Relaxed point defects in Co10AlB3 (Fm-3m)

Each is one defect in a periodic cell, named by the atoms that it adds and removes. Nearby atoms may have rearranged, and its site needn't be the most stable one. Unless it was free, the lattice is the bulk crystal's, which may come from another functional.

Cu in place of one Co atom (Al8B24Co79Cu, net moment 98.8 μB), relaxed in r2SCAN:
112
Lattice="0 0 -10.3447 10.3447 0 0 0 -10.3447 0" pbc="T T T"
B 5.175 -8.071 -10.342
B 8.077 -5.177 -10.344
B 0.002 -2.89 -10.339
Co 3.952 -9.118 -9.118
Co 6.397 -9.118 -9.118
Co 1.218 -6.385 -9.133
Co 9.131 -6.385 -9.133
Co 1.225 -3.947 -9.122
Co 9.124 -3.947 -9.122
Co 3.952 -1.223 -9.12
Co 6.397 -1.222 -9.12
Cu 0.003 -8.572 -8.572
Co 5.174 -6.911 -8.603
Co 3.439 -5.17 -8.609
Co 6.91 -5.17 -8.609
Co 5.174 -3.429 -8.605
Co 0.002 -1.75 -8.596
Co 1.758 -0.029 -8.61
Co 8.591 -0.026 -8.61
B 5.175 -10.341 -8.071
B 0.003 -5.182 -8.075
Al 2.579 -7.754 -7.755
Al 7.771 -7.754 -7.754
Al 2.585 -2.583 -7.759
Al 7.764 -2.583 -7.759
B 0.002 -0.01 -7.451
B 5.175 -5.169 -7.447
Co 3.434 -10.344 -6.916
Co 6.915 -10.343 -6.916
Co 5.174 -8.602 -6.912
Co 1.76 -5.161 -6.918
Co 8.589 -5.162 -6.918
Co 0.002 -3.447 -6.903
Co 5.175 -1.738 -6.911
Co 0.002 -6.826 -6.826
Co 1.218 -9.132 -6.386
Co 9.131 -9.132 -6.386
Co 3.954 -6.394 -6.394
Co 6.395 -6.393 -6.394
Co 3.954 -3.945 -6.395
Co 6.395 -3.945 -6.395
Co 1.225 -1.227 -6.393
Co 9.124 -1.226 -6.393
B 2.272 -10.343 -5.177
B 8.077 -10.343 -5.177
Co 3.439 -8.608 -5.17
Co 6.91 -8.608 -5.17
B 0.003 -8.075 -5.182
B 5.175 -7.447 -5.17
Co 1.76 -6.917 -5.162
Co 8.589 -6.917 -5.163
B 2.904 -5.172 -5.173
B 7.445 -5.172 -5.172
Co 1.747 -3.43 -5.167
Co 8.602 -3.43 -5.167
B 5.174 -2.897 -5.17
B 0.002 -2.274 -5.173
Co 3.434 -1.738 -5.17
Co 6.915 -1.738 -5.17
Co 1.225 -9.122 -3.948
Co 9.124 -9.122 -3.948
Co 3.954 -6.395 -3.946
Co 6.395 -6.395 -3.946
Co 3.953 -3.948 -3.949
Co 6.396 -3.948 -3.948
Co 1.224 -1.223 -3.948
Co 9.125 -1.223 -3.948
Co 5.174 -8.605 -3.43
Co 0.002 -6.903 -3.447
Co 1.747 -5.166 -3.43
Co 8.602 -5.167 -3.431
Co 0.002 -3.434 -3.435
Co 5.175 -1.739 -3.432
Co 3.432 -0.001 -3.434
Co 6.917 0 -3.434
B 0.002 -10.339 -2.891
B 5.174 -5.169 -2.897
Al 2.585 -7.759 -2.584
Al 7.764 -7.759 -2.583
Al 2.589 -2.585 -2.585
Al 7.76 -2.585 -2.585
B 0.002 -5.173 -2.274
B 5.175 0 -2.276
Co 0.002 -8.596 -1.75
Co 8.604 -10.344 -1.737
Co 5.175 -6.911 -1.738
Co 3.434 -5.169 -1.738
Co 6.915 -5.169 -1.738
Co 5.175 -3.431 -1.739
Co -0.001 -1.74 -1.741
Co 1.745 -0.001 -1.736
Co 3.952 -9.119 -1.223
Co 6.397 -9.12 -1.223
Co 1.225 -6.392 -1.227
Co 9.124 -6.392 -1.227
Co 1.224 -3.947 -1.224
Co 9.125 -3.947 -1.224
Co 3.954 -1.223 -1.223
Co 6.395 -1.223 -1.223
B 2.907 -10.344 0.001
Co 1.758 -8.609 -0.029
Co 8.591 -8.609 -0.026
B 0.002 -7.451 -0.01
Co 3.434 -6.915 0.001
Co 6.915 -6.916 0.001
B 2.272 -5.176 0.001
Co 3.432 -3.433 -0.002
Co 6.917 -3.434 -0.001
B 5.175 -2.275 0
Co 1.745 -1.735 -0.002
Co 8.604 -1.736 0.001
B 7.442 0.001 0

Cu in place of one Al atom (Al7B24Co80Cu, net moment 103.7 μB), relaxed in r2SCAN:
112
Lattice="0 0 -10.3447 10.3447 0 0 0 -10.3447 0" pbc="T T T"
B 7.45 -10.342 -10.342
Co 1.746 -8.6 -10.334
Co 8.601 -8.603 -10.337
Co 3.432 -6.914 -10.336
Co 6.92 -6.911 -10.338
B 8.071 -5.173 -10.342
Co 3.435 -3.425 -10.338
B 0.004 -2.895 -10.342
B 5.173 -2.275 -10.342
Co 1.742 -1.745 -10.337
Co 3.945 -9.114 -9.115
Co 6.382 -9.123 -9.124
Co 1.231 -6.401 -9.115
Co 9.14 -6.391 -9.124
Co 1.222 -3.964 -9.124
Co 9.121 -3.946 -9.124
Co 3.955 -1.206 -9.124
Co 6.4 -1.224 -9.123
Co 1.746 -10.333 -8.6
Co 8.601 -10.337 -8.604
Co 0.012 -8.6 -8.6
Co 5.163 -6.914 -8.6
Co 3.431 -5.181 -8.6
Co 6.92 -5.178 -8.604
Co 5.168 -3.425 -8.604
Co 0.009 -1.745 -8.604
B 10.325 -5.149 -8.053
B 5.197 -0.02 -8.053
Cu 2.588 -7.757 -7.757
Al 7.761 -7.757 -7.758
Al 2.588 -2.585 -7.758
Al 7.761 -2.585 -7.758
B 5.197 -5.149 -7.463
B 10.325 -0.021 -7.463
Co 3.431 -10.335 -6.915
Co 6.92 -10.338 -6.911
Co 5.163 -8.6 -6.915
Co 0.011 -6.914 -6.915
Co 1.746 -5.181 -6.915
Co 8.601 -5.178 -6.912
Co 0.008 -3.425 -6.911
Co 5.168 -1.745 -6.912
Co 1.231 -9.115 -6.401
Co 9.14 -9.123 -6.391
Co 3.945 -6.4 -6.401
Co 6.382 -6.391 -6.391
Co 3.955 -3.963 -6.391
Co 6.4 -3.946 -6.392
Co 1.222 -1.206 -6.391
Co 9.122 -1.224 -6.392
B 8.071 -10.342 -5.173
Co 3.431 -8.6 -5.181
Co 6.92 -8.604 -5.178
Co 1.746 -6.914 -5.181
Co 8.601 -6.911 -5.178
B 7.45 -5.173 -5.173
Co 1.742 -3.425 -5.178
Co 8.607 -3.431 -5.171
B 5.173 -2.895 -5.173
B 0.004 -2.275 -5.173
Co 3.435 -1.745 -5.177
Co 6.914 -1.738 -5.171
B 10.325 -8.052 -5.149
B 5.197 -7.462 -5.15
B 2.883 -5.149 -5.149
B 2.294 -0.02 -5.15
Co 1.222 -9.124 -3.964
Co 3.955 -6.391 -3.964
Co 9.121 -9.123 -3.946
Co 6.4 -6.391 -3.946
Co 3.954 -3.945 -3.946
Co 6.397 -3.949 -3.949
Co 1.223 -1.224 -3.946
Co 9.125 -1.221 -3.949
Co 3.435 -10.338 -3.426
Co 5.168 -8.604 -3.426
Co 0.008 -6.911 -3.425
Co 1.742 -5.178 -3.426
Co 8.607 -5.171 -3.432
Co 0.001 -3.431 -3.432
Co 5.175 -1.738 -3.432
Co 6.914 0.001 -3.432
B 0.004 -10.342 -2.896
B 5.173 -5.173 -2.896
Al 2.588 -7.757 -2.585
Al 7.761 -7.758 -2.585
Al 2.588 -2.585 -2.585
Al 7.761 -2.585 -2.585
B 5.173 -10.342 -2.275
B 0.004 -5.173 -2.275
Co 1.742 -10.337 -1.745
Co 8.607 -10.344 -1.739
Co 0.008 -8.604 -1.745
Co 5.168 -6.911 -1.745
Co 3.435 -5.177 -1.745
Co 6.914 -5.171 -1.739
Co 5.175 -3.431 -1.739
Co 0.002 -1.738 -1.739
Co 3.955 -9.124 -1.207
Co 6.4 -9.123 -1.225
Co 1.222 -6.391 -1.207
Co 9.121 -6.391 -1.225
Co 1.223 -3.946 -1.225
Co 9.125 -3.949 -1.222
Co 3.954 -1.224 -1.225
Co 6.397 -1.221 -1.222
B 5.197 -8.052 -0.021
B 10.325 -7.463 -0.022
B 2.294 -5.149 -0.021
Co 6.914 -3.431 0
Co 8.607 -1.738 0.001
B 2.883 -0.021 -0.022

Cu in place of one B atom (Al8B23Co80Cu, net moment 101.5 μB), relaxed in r2SCAN:
112
Lattice="0 0 -10.3447 10.3447 0 0 0 -10.3447 0" pbc="T T T"
Cu 2.891 -10.34 -10.342
B 10.291 -7.423 -10.343
Co 3.454 -6.904 -10.343
Co 6.926 -6.897 -10.344
B 8.077 -5.17 -10.344
Co 3.455 -3.44 -10.343
Co 6.926 -3.445 -10.344
B 10.295 -2.917 -10.343
Co 6.419 -9.12 -9.121
Co 1.206 -6.375 -9.124
Co 9.118 -6.381 -9.116
Co 1.206 -3.966 -9.124
Co 9.119 -3.96 -9.116
Co 6.418 -1.222 -9.121
Co 4.015 -8.999 -9
Co 4.012 -1.342 -9.001
Co 0.006 -8.594 -8.595
Co 5.199 -6.89 -8.599
Co 3.43 -5.172 -8.601
Co 6.927 -5.17 -8.593
Co 5.197 -3.452 -8.598
Co 0.005 -1.747 -8.594
Co 8.603 -0.001 -8.597
Co 1.693 -0.004 -8.476
B 5.218 0.001 -8.053
B 10.338 -5.17 -8.019
Al 7.777 -7.752 -7.753
Al 7.776 -2.59 -7.753
Al 2.525 -7.701 -7.701
Al 2.525 -2.642 -7.7
B 10.292 -10.342 -7.424
B 5.168 -5.172 -7.43
Co 3.454 -10.342 -6.904
Co 6.926 -10.343 -6.898
Co 5.199 -8.598 -6.891
Co 10.335 -6.921 -6.921
Co 1.753 -5.171 -6.921
Co 8.596 -5.171 -6.91
Co 10.335 -3.421 -6.921
Co 5.198 -1.744 -6.89
Co 1.206 -9.123 -6.376
Co 9.118 -9.115 -6.381
Co 3.958 -6.387 -6.387
Co 6.402 -6.394 -6.395
Co 3.959 -3.956 -6.387
Co 6.402 -3.948 -6.394
Co 1.206 -1.219 -6.376
Co 9.117 -1.227 -6.381
B 2.279 -10.343 -5.171
B 8.077 -10.343 -5.171
Co 3.43 -8.601 -5.172
Co 6.927 -8.593 -5.171
B 10.338 -8.019 -5.171
B 5.169 -7.429 -5.172
Co 1.753 -6.92 -5.172
Co 8.596 -6.909 -5.172
B 2.874 -5.172 -5.172
B 7.467 -5.171 -5.172
Co 1.753 -3.423 -5.172
Co 8.596 -3.433 -5.172
B 5.168 -2.912 -5.172
B 10.338 -2.324 -5.171
Co 3.429 -1.742 -5.172
Co 6.927 -1.749 -5.171
Co 1.206 -9.124 -3.967
Co 9.118 -9.115 -3.961
Co 3.959 -6.387 -3.956
Co 3.959 -3.956 -3.957
Co 1.206 -1.219 -3.967
Co 9.118 -1.227 -3.961
Co 6.402 -6.394 -3.948
Co 6.402 -3.948 -3.949
Co 5.197 -8.597 -3.452
Co 5.197 -1.744 -3.452
Co 3.455 -10.342 -3.44
Co 6.926 -10.343 -3.445
Co 10.335 -6.921 -3.422
Co 1.753 -5.172 -3.423
Co 8.596 -5.171 -3.434
Co 10.335 -3.422 -3.422
B 10.294 -10.342 -2.918
B 5.168 -5.171 -2.913
Al 7.776 -7.753 -2.59
Al 2.524 -7.7 -2.643
Al 2.526 -2.643 -2.644
Al 7.775 -2.589 -2.59
B 5.217 -10.344 -2.29
B 10.338 -5.171 -2.324
Co 1.696 -0.004 -1.866
Co 0.006 -8.593 -1.747
Co 5.199 -6.889 -1.744
Co 3.43 -5.172 -1.742
Co 6.927 -5.17 -1.75
Co 5.196 -3.452 -1.745
Co 0.004 -1.748 -1.749
Co 8.603 -0.001 -1.747
Co 4.013 -9 -1.343
Co 4.011 -1.341 -1.342
Co 6.418 -9.121 -1.222
Co 1.205 -6.375 -1.219
Co 9.117 -6.381 -1.228
Co 1.206 -3.966 -1.22
Co 9.118 -3.96 -1.228
Co 6.417 -1.221 -1.222
B 7.479 -10.344 0.001
Co 8.603 -8.596 0
Co 1.692 -8.476 -0.002
B 5.218 -8.053 0.001
B 2.279 -5.171 0.001
B 5.217 -2.289 0.001
Co 1.697 -1.865 -0.003
Co 8.604 -1.746 0
